Relaxed point defects in Li2SiTeS2 (Cmc21)

Each is one defect in a periodic cell, named by the atoms that it adds and removes. Nearby atoms may have rearranged, and its site needn't be the most stable one. Unless it was free, the lattice is the bulk crystal's, which may come from another functional.

One S vacancy (Li16S15Si8Te8, charge +2), loosely relaxed in r2SCAN:
47
Lattice="0 7.0545 -6.6239 0 7.0545 6.6239 11.6717 0 0" pbc="T T T"
Te 5.66 9.51 -4.298
Te 0.258 5.97 -4.228
S 4.113 5.692 -4.07
S 7.705 5.787 -3.997
S 9.776 9.31 -4.021
Si 5.929 4.793 -3.514
Si 10.974 7.931 -3.186
Li 7.719 8.05 -3.148
Li 2.379 4.405 -2.953
Li 9.535 4.458 -3.046
Li 4.076 7.744 -2.933
Te 11.631 1.154 -0.858
Te 5.85 4.633 -0.945
Te 5.82 11.708 -0.942
S 4.047 1.219 -0.759
Te 11.579 8.193 -0.839
S 7.601 8.311 -0.766
S 7.608 1.244 -0.716
S 9.898 4.794 -0.662
S 4.003 8.367 -0.685
S 1.837 4.882 -0.632
S 1.759 11.868 -0.633
S 9.831 11.875 -0.616
Si 5.821 2.196 -0.237
Li 2.246 2.593 -0.186
Si 5.835 9.274 -0.204
Si 11.623 12.816 -0.206
Si 0 5.704 -0.088
Li 9.41 2.552 0.138
Li 3.75 6.133 0.218
Li 7.99 6.094 0.204
Li 3.708 13.137 0.201
Li 7.929 13.161 0.238
Li 2.276 9.708 0.323
Li 9.339 9.653 0.311
Te 5.927 9.435 2.355
Te 11.654 5.894 2.474
S 7.69 5.735 2.581
S 4.138 5.908 2.564
S 9.877 9.302 2.643
S 1.782 9.314 2.653
Si 5.87 4.882 3.119
Si 11.661 8.379 3.177
Li 8.031 7.958 3.532
Li 3.756 8.104 3.473
Li 9.441 4.523 3.654
Li 2.321 4.984 3.691

One S vacancy (Li16S15Si8Te8, charge -2), loosely relaxed in r2SCAN:
47
Lattice="0 7.0545 -6.6239 0 7.0545 6.6239 11.6717 0 0" pbc="T T T"
Te 0.167 6.389 -4.328
Si 0.117 9.198 -4.164
S 9.639 9.504 -4.199
Te 5.622 9.384 -4.121
S 4.045 5.719 -3.918
S 7.636 5.772 -3.936
Si 5.857 4.816 -3.397
Li 2.033 4.351 -3.197
Li 9.74 4.557 -3.237
Li 8.056 8.076 -3.079
Li 2.687 6.938 -2.185
Te 0.265 8.377 -1.521
Te 11.645 1.189 -0.973
S 10.006 4.859 -0.877
Te 5.892 4.644 -0.814
S 1.897 4.958 -0.824
Te 5.909 11.66 -0.828
S 7.542 1.235 -0.655
S 3.942 1.327 -0.59
S 4.1 8.286 -0.569
S 7.704 8.279 -0.636
S 1.885 11.904 -0.648
S 9.939 11.884 -0.608
Si 0.044 6.039 -0.23
Si 5.779 2.2 -0.069
Si 5.911 9.202 -0.096
Si 0.078 12.866 -0.143
Li 9.854 9.505 0.04
Li 9.449 2.718 0.097
Li 1.969 2.74 0.182
Li 8.184 5.996 0.232
Li 2.084 9.581 0.173
Li 8.086 13.149 0.315
Li 3.7 13.161 0.32
Li 3.702 6.038 0.411
Te 11.645 5.758 2.54
S 1.814 9.149 2.549
S 9.956 9.231 2.489
Te 5.883 9.418 2.491
S 7.545 5.786 2.652
S 3.958 5.681 2.781
Si 0.014 8.195 3.102
Si 5.803 4.777 3.21
Li 2.006 4.31 3.644
Li 9.451 4.512 3.613
Li 3.648 7.977 3.623
Li 8.086 8.042 3.561

One S vacancy (Li16S15Si8Te8, charge +1, atomic moments summing to 0.5 μB), loosely relaxed in r2SCAN:
47
Lattice="0 7.0545 -6.6239 0 7.0545 6.6239 11.6717 0 0" pbc="T T T"
Te 0.475 6.207 -4.294
Te 5.523 9.525 -4.279
S 4.099 5.659 -4.038
S 7.688 5.82 -3.988
S 9.746 9.365 -4.017
Si 5.936 4.792 -3.504
Li 9.704 4.568 -3.16
Li 7.675 8.148 -3.213
Si 10.475 7.672 -3.082
Li 2.237 4.408 -2.974
Li 3.895 7.723 -2.915
Te 11.614 1.135 -0.909
Te 5.868 4.633 -0.936
Te 0.045 8.166 -0.92
Te 5.846 11.72 -0.93
S 4.045 1.205 -0.754
S 7.633 8.312 -0.777
S 7.599 1.262 -0.674
S 9.937 4.806 -0.725
S 4.043 8.368 -0.662
S 1.79 11.856 -0.681
S 1.854 4.848 -0.6
S 9.871 11.855 -0.553
Si 5.803 2.202 -0.211
Li 2.199 2.546 -0.171
Si 5.878 9.276 -0.195
Si 0.019 5.744 -0.1
Si -0.001 12.809 -0.148
Li 9.431 2.582 0.19
Li 3.75 6.12 0.223
Li 8.045 6.083 0.185
Li 3.691 13.112 0.221
Li 7.972 13.156 0.249
Li 9.519 9.557 0.258
Li 2.26 9.706 0.313
Te 5.958 9.429 2.37
Te 11.627 5.881 2.464
S 7.693 5.712 2.59
S 4.148 5.956 2.586
S 1.788 9.285 2.639
S 9.879 9.318 2.631
Si 5.86 4.89 3.128
Si 11.653 8.359 3.151
Li 3.755 8.143 3.485
Li 2.29 4.996 3.639
Li 8.065 7.959 3.559
Li 9.442 4.463 3.708

One S vacancy (Li16S15Si8Te8, charge -1, atomic moments summing to 0.4 μB), loosely relaxed in r2SCAN:
47
Lattice="0 7.0545 -6.6239 0 7.0545 6.6239 11.6717 0 0" pbc="T T T"
Te 0.134 6.286 -4.305
Si 0.094 9.011 -4.074
Te 5.566 9.407 -4.137
S 9.662 9.442 -4.13
S 4.035 5.725 -3.937
S 7.626 5.786 -3.948
Si 5.851 4.818 -3.419
Li 2.072 4.379 -3.198
Li 9.691 4.589 -3.218
Li 7.938 8.079 -3.098
Li 2.765 6.965 -2.195
Te 0.221 8.215 -1.266
Te 11.652 1.183 -0.946
Te 5.885 4.64 -0.839
S 9.999 4.84 -0.825
S 1.923 4.916 -0.782
Te 5.899 11.672 -0.847
S 7.698 8.299 -0.655
S 1.845 11.877 -0.694
S 9.928 11.898 -0.663
S 3.976 1.287 -0.624
S 7.564 1.252 -0.646
S 4.093 8.308 -0.584
Si 0.073 5.89 -0.256
Si 0.06 12.85 -0.154
Si 5.787 2.2 -0.081
Si 5.909 9.225 -0.109
Li 9.436 2.665 0.15
Li 9.76 9.557 0.092
Li 2.081 2.648 0.16
Li 8.135 6.036 0.231
Li 2.13 9.597 0.207
Li 3.693 13.127 0.285
Li 8.064 13.149 0.295
Li 3.762 6.079 0.408
Te 11.64 5.863 2.408
S 9.942 9.301 2.534
Te 5.89 9.424 2.477
S 7.567 5.777 2.634
S 1.827 9.211 2.577
S 3.991 5.747 2.758
Si 0.016 8.292 3.108
Si 5.81 4.793 3.195
Li 2.068 4.457 3.566
Li 9.46 4.521 3.561
Li 3.679 8.017 3.602
Li 8.078 8.036 3.568

One Te vacancy (Li16S16Si8Te7, charge +2), loosely relaxed in r2SCAN:
47
Lattice="0 7.0545 -6.6239 0 7.0545 6.6239 11.6717 0 0" pbc="T T T"
Te 0.001 5.961 -4.21
Te 5.841 9.467 -4.246
Si 0.005 8.45 -4.136
S 4.038 5.74 -4.041
S 7.634 5.744 -4.037
S 1.82 9.337 -3.971
S 9.861 9.338 -3.972
Si 5.836 4.81 -3.515
Li 2.225 4.485 -3.091
Li 9.448 4.483 -3.095
Li 3.769 7.947 -3.129
Li 7.913 7.947 -3.124
Te 11.66 1.094 -0.857
Te 5.835 4.62 -0.939
Te 5.837 11.696 -0.922
S 4.043 1.254 -0.717
S 7.622 1.251 -0.718
S 1.795 4.941 -0.654
S 9.875 4.941 -0.657
S 4.033 8.327 -0.749
S 7.635 8.323 -0.746
S 1.797 11.824 -0.668
S 9.871 11.823 -0.668
Si 5.833 2.191 -0.189
Si 5.835 9.262 -0.213
Si 11.669 12.73 -0.172
Li 2.306 2.571 0.221
Li 9.351 2.575 0.227
Si 11.67 5.331 0.181
Li 3.694 13.142 0.205
Li 7.978 13.141 0.209
Li 7.868 6.148 0.271
Li 3.805 6.15 0.268
Li 2.391 9.73 0.338
Li 9.286 9.724 0.328
Te 5.839 9.437 2.363
S 4.046 5.782 2.61
S 7.626 5.788 2.614
Te 0.001 5.91 2.605
S 1.804 9.305 2.643
S 9.874 9.304 2.634
Si 5.837 4.843 3.136
Si 0.003 8.444 3.175
Li 3.716 8.001 3.535
Li 7.965 8.006 3.536
Li 2.264 4.538 3.607
Li 9.409 4.541 3.606

One Te vacancy (Li16S16Si8Te7, charge -2), loosely relaxed in r2SCAN:
47
Lattice="0 7.0545 -6.6239 0 7.0545 6.6239 11.6717 0 0" pbc="T T T"
Te 0.001 6.032 -4.232
Te 5.839 9.444 -4.211
S 1.806 9.41 -4.07
S 9.865 9.404 -4.064
S 4.034 5.766 -3.997
S 7.635 5.768 -3.991
Si 5.835 4.847 -3.489
Li 2.024 4.499 -3.08
Li 9.648 4.489 -3.09
Li 3.553 8.07 -3.141
Li 8.12 8.067 -3.132
Si 0.003 8.581 -3.13
Te 11.667 1.068 -0.885
Te 5.829 4.625 -0.907
Te 5.84 11.694 -0.904
S 4.021 1.265 -0.671
S 7.635 1.252 -0.672
S 9.919 4.904 -0.74
S 1.73 4.951 -0.739
S 4.052 8.291 -0.702
S 7.631 8.284 -0.697
S 1.784 11.734 -0.657
S 9.9 11.719 -0.654
Si 5.831 2.178 -0.167
Si 11.64 6.207 -0.23
Si 5.843 9.236 -0.176
Si 0.002 12.716 -0.095
Li 9.746 9.387 0.13
Li 2.078 2.743 0.202
Li 9.575 2.71 0.211
Li 3.607 6.024 0.206
Li 8.057 6.007 0.203
Li 1.986 9.436 0.165
Li 3.595 13.099 0.239
Li 8.088 13.088 0.243
Te 5.837 9.443 2.402
Te 0.001 5.827 2.485
S 4.049 5.786 2.632
S 7.625 5.787 2.632
S 1.767 9.239 2.588
S 9.907 9.233 2.568
Si 5.838 4.841 3.137
Si 11.67 8.226 3.161
Li 2.142 4.482 3.55
Li 3.63 8.026 3.547
Li 8.046 8.029 3.544
Li 9.535 4.48 3.551

One Te vacancy (Li16S16Si8Te7, charge +1, atomic moments summing to 0.5 μB), relaxed in r2SCAN:
47
Lattice="0 7.0545 -6.6239 0 7.0545 6.6239 11.6717 0 0" pbc="T T T"
Si 0.001 8.502 -4.504
Te -0.001 5.983 -4.18
Te 5.838 9.454 -4.234
S 4.041 5.752 -4.025
S 7.632 5.753 -4.023
S 1.815 9.35 -3.976
S 9.859 9.348 -3.974
Si 5.837 4.822 -3.499
Li 2.175 4.508 -3.116
Li 9.497 4.506 -3.115
Li 3.689 7.975 -3.128
Li 7.987 7.975 -3.125
Te 5.838 4.622 -0.923
Te 5.834 11.686 -0.912
Te -0.001 1.149 -0.688
S 7.624 1.247 -0.713
S 4.046 1.251 -0.715
S 1.813 4.903 -0.714
S 9.859 4.898 -0.712
S 4.034 8.316 -0.726
S 7.637 8.316 -0.724
S 1.794 11.847 -0.674
S 9.876 11.848 -0.677
Si 5.836 2.184 -0.185
Si 5.836 9.25 -0.195
Si -0.001 12.738 -0.096
Si 0.001 5.097 0.213
Li 3.675 13.141 0.219
Li 7.995 13.137 0.22
Li 9.28 2.648 0.3
Li 2.388 2.651 0.296
Li 3.746 6.118 0.268
Li 7.931 6.118 0.272
Li 2.348 9.733 0.316
Li 9.326 9.733 0.312
Te 5.836 9.441 2.382
S 4.041 5.773 2.623
S 7.63 5.775 2.627
Te 0.001 5.893 2.566
S 1.798 9.324 2.638
S 9.876 9.322 2.634
Si 5.835 4.836 3.139
Si 0.001 8.423 3.169
Li 3.681 8.007 3.531
Li 7.993 8.01 3.534
Li 2.2 4.517 3.587
Li 9.473 4.517 3.583

One Te vacancy (Li16S16Si8Te7, charge -1, atomic moments summing to 0.6 μB), loosely relaxed in r2SCAN:
47
Lattice="0 7.0545 -6.6239 0 7.0545 6.6239 11.6717 0 0" pbc="T T T"
Te -0.001 5.915 -4.253
Te 5.836 9.445 -4.204
S 4.041 5.763 -4.013
S 7.628 5.767 -4.01
S 1.78 9.288 -3.912
S 9.887 9.287 -3.923
Si 5.835 4.836 -3.487
Si 11.667 8.325 -3.228
Li 2.121 4.496 -3.08
Li 9.55 4.493 -3.088
Li 3.638 8.011 -3.087
Li 8.033 8.012 -3.084
Te 11.669 1.106 -0.916
Te 5.836 4.641 -0.909
Te 5.838 11.689 -0.899
S 4.02 1.279 -0.661
S 7.644 1.274 -0.664
S 1.756 4.878 -0.741
S 9.909 4.872 -0.746
S 4.048 8.293 -0.678
S 7.632 8.291 -0.676
S 1.785 11.803 -0.728
S 9.893 11.798 -0.731
Si 11.666 6.097 -0.409
Si 5.834 2.195 -0.162
Si 5.84 9.239 -0.155
Si 0.002 12.765 -0.168
Li 3.624 6.033 0.219
Li 8.047 6.03 0.219
Li 2.165 9.606 0.23
Li 9.537 9.588 0.211
Li 3.625 13.116 0.218
Li 8.053 13.112 0.22
Li 9.563 2.645 0.282
Li 2.1 2.651 0.29
Te -0.001 5.971 2.338
Te 5.837 9.432 2.427
S 4.039 5.773 2.632
S 7.632 5.776 2.633
S 1.79 9.299 2.601
S 9.886 9.297 2.59
Si 5.836 4.84 3.142
Si 0.001 8.33 3.137
Li 2.086 4.499 3.496
Li 9.584 4.498 3.492
Li 3.63 8.018 3.558
Li 8.046 8.021 3.555

One Si vacancy (Li16S16Si7Te8, charge -4), relaxed in r2SCAN:
47
Lattice="0 7.0545 -6.6239 0 7.0545 6.6239 11.6717 0 0" pbc="T T T"
Te 0.002 6.131 -4.293
Te 5.844 9.489 -4.185
S 2.029 9.466 -4.055
S 9.643 9.488 -4.077
S 4.036 5.797 -3.931
S 7.634 5.801 -3.93
Si 5.836 4.881 -3.432
Li 1.919 4.543 -3.181
Li 9.756 4.543 -3.195
Li 3.541 8.165 -3.092
Li 8.174 8.155 -3.087
Te 0.006 8.074 -1.11
Te 11.67 1.017 -0.946
Te 5.839 11.686 -0.861
Te 5.831 4.627 -0.842
S 9.903 4.776 -0.756
S 4.044 1.263 -0.687
S 7.617 1.262 -0.687
S 1.763 4.766 -0.739
S 1.81 11.799 -0.723
S 9.858 11.801 -0.723
S 4.05 8.294 -0.63
S 7.625 8.288 -0.628
Si 11.669 5.815 -0.18
Si 5.831 2.173 -0.108
Si 5.839 9.231 -0.136
Si -0.001 12.658 -0.05
Li 1.962 9.505 0.117
Li 9.717 9.502 0.109
Li 3.561 6.021 0.25
Li 9.546 2.61 0.339
Li 8.103 6.013 0.252
Li 3.5 13.175 0.324
Li 8.171 13.177 0.326
Li 2.128 2.603 0.361
Te 11.666 5.817 2.435
Te 5.839 9.491 2.455
S 1.789 9.266 2.572
S 9.884 9.264 2.566
S 4.067 5.869 2.659
S 7.593 5.877 2.66
Si 0 8.274 3.119
Si 5.832 4.875 3.158
Li 2.203 4.416 3.492
Li 9.454 4.424 3.493
Li 3.636 8.079 3.563
Li 8.039 8.082 3.566

One interstitial S atom (Li16S17Si8Te8, charge -2), loosely relaxed in r2SCAN:
49
Lattice="0 7.0545 -6.6239 0 7.0545 6.6239 11.6717 0 0" pbc="T T T"
Te 0.002 5.824 -4.347
Te 5.845 9.414 -4.171
S 4.095 5.767 -4.087
S 7.574 5.76 -4.081
S 1.902 8.934 -3.851
S 9.765 8.925 -3.85
Si 5.832 4.805 -3.468
Si -0.001 8.181 -3.327
Li 2.176 4.647 -3.221
Li 9.499 4.64 -3.227
Li 3.701 7.811 -2.88
Li 7.994 7.783 -2.856
S 1.922 5.028 -0.951
S 9.739 5.044 -0.962
Te 11.664 1.146 -0.884
Te 5.833 4.667 -0.881
Te 5.836 11.702 -0.865
S 1.795 11.825 -0.851
S 9.875 11.824 -0.852
Te 0.004 8.057 -0.816
S 4.013 1.33 -0.665
S 7.651 1.326 -0.663
S 4.046 8.345 -0.571
S 7.623 8.341 -0.561
Si 11.67 12.768 -0.317
Si 5.832 2.207 -0.143
Si 11.666 5.394 -0.067
Si 5.834 9.278 -0.063
Li 2.057 9.617 0.184
Li 9.618 9.613 0.18
Li 3.596 13.153 0.15
Li 8.076 13.152 0.155
Li 2.033 2.795 0.314
Li 9.615 2.797 0.305
Li 3.625 6.103 0.289
Li 8.039 6.101 0.296
S 11.655 3.712 1.2
Te 0.001 6.303 2.449
Te 5.834 9.412 2.506
S 1.843 9.513 2.634
S 9.832 9.508 2.629
S 4.017 5.708 2.663
S 7.653 5.713 2.669
Si 5.835 4.795 3.166
Si 0.002 8.646 3.178
Li 1.869 4.311 3.288
Li 9.798 4.306 3.281
Li 3.544 8.017 3.557
Li 8.129 8.02 3.56

One interstitial S atom (Li16S17Si8Te8, charge -1, atomic moments summing to 0.6 μB), loosely relaxed in r2SCAN:
49
Lattice="0 7.0545 -6.6239 0 7.0545 6.6239 11.6717 0 0" pbc="T T T"
Te 11.625 5.936 -4.298
Te 5.815 9.344 -4.19
S 4.081 5.731 -4.093
S 7.592 5.807 -3.978
S 1.868 9.209 -4.023
S 9.906 9.29 -3.993
Li 2.153 4.355 -3.653
Si 5.836 4.801 -3.453
Si 0.044 8.342 -3.498
Li 3.656 7.889 -3.04
Li 8.032 8.028 -3.026
Li 9.474 4.796 -2.899
S 1.962 4.532 -1.359
Te 0.013 7.965 -0.985
Te 5.928 4.612 -0.864
Te 0.046 1.171 -0.819
Te 5.782 11.565 -0.833
S 1.717 11.816 -0.772
S 4.051 1.246 -0.699
S 7.637 1.193 -0.673
S 10.064 4.665 -0.618
S 4.061 8.178 -0.642
S 7.67 8.269 -0.609
S 9.818 11.785 -0.629
Si 0.341 5.435 -0.424
Si 5.853 2.156 -0.162
Si 11.607 12.789 -0.235
Si 5.835 9.139 -0.093
Li 2.085 9.484 0.087
Li 3.628 13.097 0.142
Li 2.225 2.654 0.205
Li 3.472 5.894 0.237
Li 7.952 13.068 0.249
Li 9.524 2.473 0.251
Li 8.287 6.07 0.395
Li 9.578 9.533 0.374
S 1.198 5.62 1.46
Te 10.504 6.459 2.516
S 1.706 9.117 2.484
Te 5.821 9.397 2.475
S 4.001 5.684 2.711
S 7.504 5.663 2.708
S 9.828 9.765 2.789
Si 5.743 4.71 3.217
Si 11.498 8.585 3.247
Li 1.987 4.418 3.422
Li 3.587 7.958 3.541
Li 8.115 8.047 3.524
Li 9.349 4.328 3.704

One interstitial Te atom (Li16S16Si8Te9, charge -2), loosely relaxed in r2SCAN:
49
Lattice="0 7.0545 -6.6239 0 7.0545 6.6239 11.6717 0 0" pbc="T T T"
S 7.479 5.83 -4.278
Te 0.454 5.968 -4.23
Te 5.987 9.458 -4.213
Li 9.697 4.722 -4.139
S 4.038 5.856 -3.961
S 1.739 9.393 -3.784
Si 5.814 4.876 -3.517
S 9.774 8.9 -3.492
Si 0.042 8.293 -3.172
Li 3.707 8.151 -3.093
Li 2.357 4.513 -2.968
Li 8.329 7.34 -2.579
S 9.657 5.468 -1.899
Li 9.167 3.113 -1.441
S 7.516 1.302 -0.857
Te 5.797 4.679 -0.912
Te 5.905 11.633 -0.888
S 1.658 4.735 -0.777
S 4.069 8.303 -0.663
Te 11.574 1.147 -0.573
S 3.942 1.311 -0.573
Te 0.207 8.005 -0.61
S 1.941 11.739 -0.626
Si 11.321 5.475 -0.541
S 7.652 8.226 -0.431
S 10.006 11.762 -0.427
Si 5.78 2.224 -0.164
Si 5.857 9.207 -0.083
Si 0.183 12.779 -0.133
Li 8.09 13.226 0.012
Li 8.213 5.776 0.243
Li 3.41 6.084 0.245
Li 9.679 9.436 0.343
Li 3.714 13.123 0.271
Li 1.992 2.639 0.418
Li 2.26 9.568 0.442
Te 10.203 3.917 0.974
Te 5.724 9.471 2.475
S 4.027 5.74 2.641
S 7.613 5.81 2.73
Te 0.123 6.174 2.751
S 1.844 9.441 2.834
S 9.917 9.392 2.851
Si 5.839 4.827 3.157
Li 7.949 8.054 3.395
Si 0.086 8.474 3.491
Li 2.101 4.575 3.631
Li 9.659 4.498 3.66
Li 3.542 7.941 3.666

One interstitial Si atom (Li16S16Si9Te8, charge +4), loosely relaxed in r2SCAN:
49
Lattice="0 7.0545 -6.6239 0 7.0545 6.6239 11.6717 0 0" pbc="T T T"
Te 5.841 9.344 -4.338
Te 11.475 6.122 -4.193
S 7.637 5.719 -4.111
S 4.049 5.773 -4.074
S 1.812 9.505 -4.006
S 9.804 9.607 -4.041
Si 5.823 4.81 -3.583
Si 0.106 8.519 -3.46
Li 2.149 4.5 -3.259
Li 3.616 7.979 -3.158
Li 7.806 7.844 -3.135
Li 9.313 4.475 -3.014
Li 8.384 10.592 -2.062
Te 5.945 4.615 -1.021
Te 5.833 11.771 -1.025
Te 11.555 8.316 -0.895
S 7.531 1.114 -0.832
Te 0.078 1.208 -0.819
S 3.972 1.342 -0.773
S 1.836 4.892 -0.812
S 4.054 8.358 -0.816
S 7.7 8.553 -0.816
S 9.952 11.908 -0.775
S 1.833 11.904 -0.576
Si 5.812 2.176 -0.318
Si 5.796 9.33 -0.253
S 9.939 4.824 -0.193
Si 0.034 12.846 -0.164
Si 0.216 5.926 -0.136
Li 9.384 2.235 0.01
Li 3.835 6.1 0.019
Li 7.848 6.329 0.053
Li 2.262 2.699 0.222
Li 2.217 9.623 0.204
Li 8.059 13.109 0.182
Li 3.654 13.284 0.227
Li 9.473 9.814 0.449
Si 9.756 4.631 1.977
Te 5.822 9.435 2.292
S 4.324 5.85 2.426
S 7.927 5.633 2.545
Te 0.189 5.954 2.478
S 1.792 9.191 2.575
S 9.86 9.358 2.746
Si 5.871 4.652 3.051
Si 11.66 8.517 3.299
Li 3.742 8.024 3.506
Li 7.994 8.057 3.47
Li 2.585 4.498 3.762

One interstitial Si atom (Li16S16Si9Te8, charge +3, atomic moments summing to 0.6 μB), loosely relaxed in r2SCAN:
49
Lattice="0 7.0545 -6.6239 0 7.0545 6.6239 11.6717 0 0" pbc="T T T"
Te 5.775 9.365 -4.314
Te 11.492 6.095 -4.225
S 7.686 5.686 -4.064
S 4.108 5.801 -4.097
S 1.79 9.456 -4.043
S 9.812 9.556 -4.046
Si 5.851 4.802 -3.564
Si 0.051 8.505 -3.494
Li 2.148 4.649 -3.273
Li 7.816 7.868 -3.17
Li 3.601 7.983 -3.139
Li 9.389 4.392 -3.009
Li 8.351 10.617 -2.122
Te 5.922 4.628 -0.995
Te 5.795 11.766 -1.008
Te 0.093 1.192 -0.864
S 1.836 4.869 -0.865
Te 11.577 8.308 -0.927
S 7.571 1.161 -0.777
S 4.002 1.326 -0.8
S 4.046 8.347 -0.784
S 7.685 8.549 -0.831
S 9.912 11.903 -0.785
S 1.808 11.891 -0.59
Si 5.819 2.181 -0.283
S 9.96 4.856 -0.154
Si 5.793 9.333 -0.243
Si 0.005 12.842 -0.193
Si 0.227 5.912 -0.146
Li 9.441 2.301 0.054
Li 3.777 6.085 0.061
Li 7.876 6.313 0.102
Li 2.266 2.678 0.185
Li 2.203 9.625 0.23
Li 8.029 13.112 0.203
Li 3.65 13.268 0.199
Li 9.492 9.788 0.419
Si 9.832 4.717 2.103
Te 5.846 9.416 2.311
Te 0.537 6.056 2.408
S 4.135 5.811 2.475
S 7.771 5.583 2.553
S 1.798 9.418 2.614
S 9.864 9.245 2.707
Si 5.782 4.703 3.046
Si 0.055 8.49 3.231
Li 8.003 7.938 3.507
Li 3.68 8.073 3.453
Li 2.527 4.408 3.775

S in place of one Li atom (Li15S17Si8Te8, charge +1), loosely relaxed in r2SCAN:
48
Lattice="0 7.0545 -6.6239 0 7.0545 6.6239 11.6717 0 0" pbc="T T T"
Te 0.038 5.866 -4.388
S 9.999 9.323 -4.24
S 4.072 5.741 -3.979
Te 5.958 9.522 -4.048
S 7.636 5.786 -3.93
S 2.029 9.149 -3.868
Si 11.656 8.249 -3.629
Si 5.861 4.808 -3.436
Li 2.168 4.444 -3.197
Li 9.532 4.47 -3.172
Li 8.167 8.032 -3.041
Li 3.96 7.861 -2.921
Te 11.607 8.252 -1.086
S 1.786 5.022 -0.926
Te 5.766 4.688 -0.822
S 9.841 4.834 -0.807
Te 5.79 11.745 -0.793
S 1.698 11.761 -0.825
S 9.771 11.855 -0.801
S 7.444 1.214 -0.666
S 7.592 8.337 -0.663
S 4.029 8.325 -0.604
Si 11.638 5.787 -0.339
Si 11.589 12.755 -0.344
S 3.879 1.344 -0.23
Si 5.815 9.27 -0.089
Li 9.528 2.516 -0.017
Si 5.866 2.335 0.063
Li 2.109 9.581 0.151
Li 9.444 9.657 0.163
Li 3.576 6.115 0.338
Li 8.009 6.095 0.264
Li 3.49 12.919 0.309
Li 7.984 13.117 0.302
S 2.602 2.667 0.787
Te 11.666 5.914 2.241
S 1.757 9.295 2.512
S 9.846 9.294 2.522
Te 5.808 9.421 2.5
S 7.64 5.828 2.677
S 4.069 5.878 2.736
Si 11.635 8.34 3.023
Si 5.857 4.932 3.267
Li 9.52 4.48 3.429
Li 2.191 4.578 3.463
Li 8.017 8.054 3.552
Li 3.486 8.082 3.665
Te 0.032 8.111 5.554

S in place of one Li atom (Li15S17Si8Te8, charge +3), loosely relaxed in r2SCAN:
48
Lattice="0 7.0545 -6.6239 0 7.0545 6.6239 11.6717 0 0" pbc="T T T"
Te 0.074 5.777 -4.23
S 9.856 9.242 -4.154
S 1.834 9.086 -4.143
Te 5.803 9.464 -4.128
S 4.09 5.748 -4.032
S 7.658 5.756 -3.919
Si 11.537 8.2 -3.59
Si 5.864 4.797 -3.473
Li 2.303 4.512 -3.04
Li 9.491 4.486 -3.05
Li 3.81 7.858 -2.993
Li 8.004 7.99 -3.025
Te 0.022 8.319 -1.048
Te 0.01 1.124 -0.861
Te 5.656 4.676 -0.879
Te 5.94 11.736 -0.871
S 1.734 4.993 -0.76
S 1.816 11.784 -0.807
S 9.892 12.198 -0.817
S 7.365 1.237 -0.724
S 9.81 4.92 -0.718
S 4.084 8.361 -0.687
S 7.683 8.377 -0.664
S 3.884 1.121 -0.46
Si 11.595 5.861 -0.241
Si 5.879 9.286 -0.141
Si 0.108 12.725 -0.141
Si 5.781 2.353 -0.009
Li 9.215 2.735 0.188
Li 7.907 6.143 0.225
Li 2.275 9.62 0.249
S 2.243 2.222 0.285
Li 3.587 6.199 0.323
Li 9.388 9.833 0.266
Li 3.701 12.795 0.268
Li 7.967 13.242 0.374
Te 0.035 5.968 2.34
Te 5.88 9.425 2.438
S 7.677 5.736 2.597
S 1.87 9.359 2.646
S 4.09 5.812 2.665
S 9.923 9.296 2.723
Si 0.087 8.397 3.024
Si 5.881 4.876 3.192
Li 2.235 4.525 3.405
Li 9.535 4.456 3.461
Li 7.99 7.948 3.502
Li 3.694 8.018 3.467

S in place of one Li atom (Li15S17Si8Te8, charge -1), loosely relaxed in r2SCAN:
48
Lattice="0 7.0545 -6.6239 0 7.0545 6.6239 11.6717 0 0" pbc="T T T"
Te 0.035 5.883 -4.195
Te 5.791 9.412 -4.213
S 9.825 9.248 -4.063
S 4.059 5.699 -3.969
S 7.65 5.754 -4.023
S 1.738 9.218 -3.949
Si 5.873 4.804 -3.455
Si 11.619 8.348 -3.452
Li 2.318 4.211 -3.063
Li 9.538 4.508 -3.057
Li 7.97 8.01 -3.081
Li 3.586 7.932 -3.043
S 1.667 5.792 -0.976
Te 6.039 4.56 -0.904
Te 11.369 8.422 -0.857
Te 5.758 11.652 -0.871
Te 0.275 1.093 -0.848
S 4.225 1.128 -0.742
S 2.363 3.881 -0.701
S 9.859 4.824 -0.658
S 7.643 8.332 -0.661
S 1.732 11.775 -0.686
S 9.808 11.9 -0.707
S 7.789 1.251 -0.629
S 4.075 8.196 -0.649
Si 5.935 2.113 -0.175
Si 5.814 9.211 -0.155
Si 11.63 12.783 -0.16
Si 11.439 6.041 -0.092
Li 2.11 9.482 0.117
Li 9.728 2.509 0.174
Li 3.772 5.729 0.238
Li 7.945 13.128 0.217
Li 8.006 6.1 0.289
Li 3.571 13.123 0.266
Li 9.313 9.77 0.404
Te 5.853 9.418 2.43
Te 11.563 5.882 2.457
S 1.78 9.153 2.493
S 3.994 5.726 2.641
S 7.567 5.739 2.661
S 9.876 9.269 2.746
Si 5.776 4.78 3.17
Si 0.013 8.309 3.222
Li 2.108 4.398 3.512
Li 9.41 4.396 3.545
Li 3.66 7.981 3.547
Li 8.006 7.959 3.615
